Relaxed surfaces of MnB (Cmcm)

Miller indices refer to the conventional cell with roughly a = 2.9 Å, b = 7.5 Å, c = 2.9 Å. A slab's termination, or an adsorbate's site, needn't be the most stable one. Unless it was free, the lattice is the bulk crystal's, which may come from another functional.

A (111) slab (8 B and 8 Mn atoms, net moment 15.8 μB), relaxed in RPBE:
16
Lattice="4.1059 0 0 -1.0891 4.0757 0 0 0 21.1192" pbc="T T F"
B -0.046 3.808 7.214
Mn 1.004 1.874 7.29
B 3.071 2.439 7.733
Mn 3.073 0.246 7.793
B -0.076 1.627 9.165
Mn -0.075 3.792 9.344
Mn 1.999 2.178 9.754
B 3.075 0.279 9.913
B 2.959 3.528 11.206
Mn -0.071 1.629 11.366
Mn 2.003 0.014 11.775
B 2.004 2.179 11.954
Mn 2.961 3.561 13.326
B 2.962 1.368 13.386
Mn 0.924 1.933 13.83
B 0.885 4.074 13.906

A (111) slab with H added as an adsorbate (16 B, 1 H and 16 Mn atoms, net moment 31.7 μB), relaxed in RPBE with the first 16 atoms held:
33
Lattice="3.0169 4.0757 0 -5.195 4.0757 0 0 0 21.1192" pbc="T T F"
Mn 1.004 1.874 6.04
B -4.152 3.808 5.964
B -0.046 3.808 5.964
Mn -0.085 5.949 6.04
B -1.035 2.439 6.483
Mn -2.122 4.322 6.543
Mn 1.984 4.322 6.543
B -2.124 6.514 6.483
B -0.076 1.627 7.915
B -1.165 5.703 7.915
Mn -4.181 3.792 8.094
Mn -0.075 3.792 8.094
Mn -2.107 2.178 8.504
Mn -3.196 6.253 8.504
B -2.12 4.354 8.663
B 1.986 4.354 8.663
B -1.151 3.532 9.955
B -2.238 7.606 9.956
Mn -0.072 1.637 10.119
Mn -1.165 5.705 10.117
Mn -3.2 4.095 10.524
Mn 0.917 4.091 10.54
B -2.113 2.182 10.704
B -3.197 6.26 10.7
B -1.161 1.395 12.113
Mn -1.165 3.562 12.074
B -2.24 5.44 12.114
Mn -2.219 7.636 12.082
Mn 0.91 1.93 12.562
Mn -0.183 6.032 12.589
B -3.232 4.08 12.656
B 0.849 4.112 12.692
H 1.609 3.371 13.491

A (111) slab with OH added as an adsorbate (16 B, 1 H, 16 Mn and 1 O atoms, net moment 31.5 μB), relaxed in RPBE with the first 16 atoms held:
34
Lattice="3.0169 4.0757 0 -5.195 4.0757 0 0 0 21.1192" pbc="T T F"
Mn 1.004 1.874 6.04
B -4.152 3.808 5.964
B -0.046 3.808 5.964
Mn -0.085 5.949 6.04
B -1.035 2.439 6.483
Mn -2.122 4.322 6.543
Mn 1.984 4.322 6.543
B -2.124 6.514 6.483
B -0.076 1.627 7.915
B -1.165 5.703 7.915
Mn -4.181 3.792 8.094
Mn -0.075 3.792 8.094
Mn -2.107 2.178 8.504
Mn -3.196 6.253 8.504
B -2.12 4.354 8.663
B 1.986 4.354 8.663
B -2.236 7.6 9.94
B -1.145 3.521 9.952
Mn -0.071 1.632 10.116
Mn -1.165 5.693 10.105
Mn 0.919 4.079 10.517
Mn -3.194 4.08 10.581
B -2.098 2.177 10.691
B -3.2 6.238 10.694
B -2.188 5.427 12.047
Mn -2.256 7.599 12.042
B -1.135 1.349 12.108
Mn -1.127 3.535 12.079
Mn -0.147 5.963 12.518
Mn 0.938 1.914 12.596
B 0.879 4.057 12.649
B -3.125 4.05 12.886
O -3.627 4.663 14.16
H -4.327 4.113 14.56
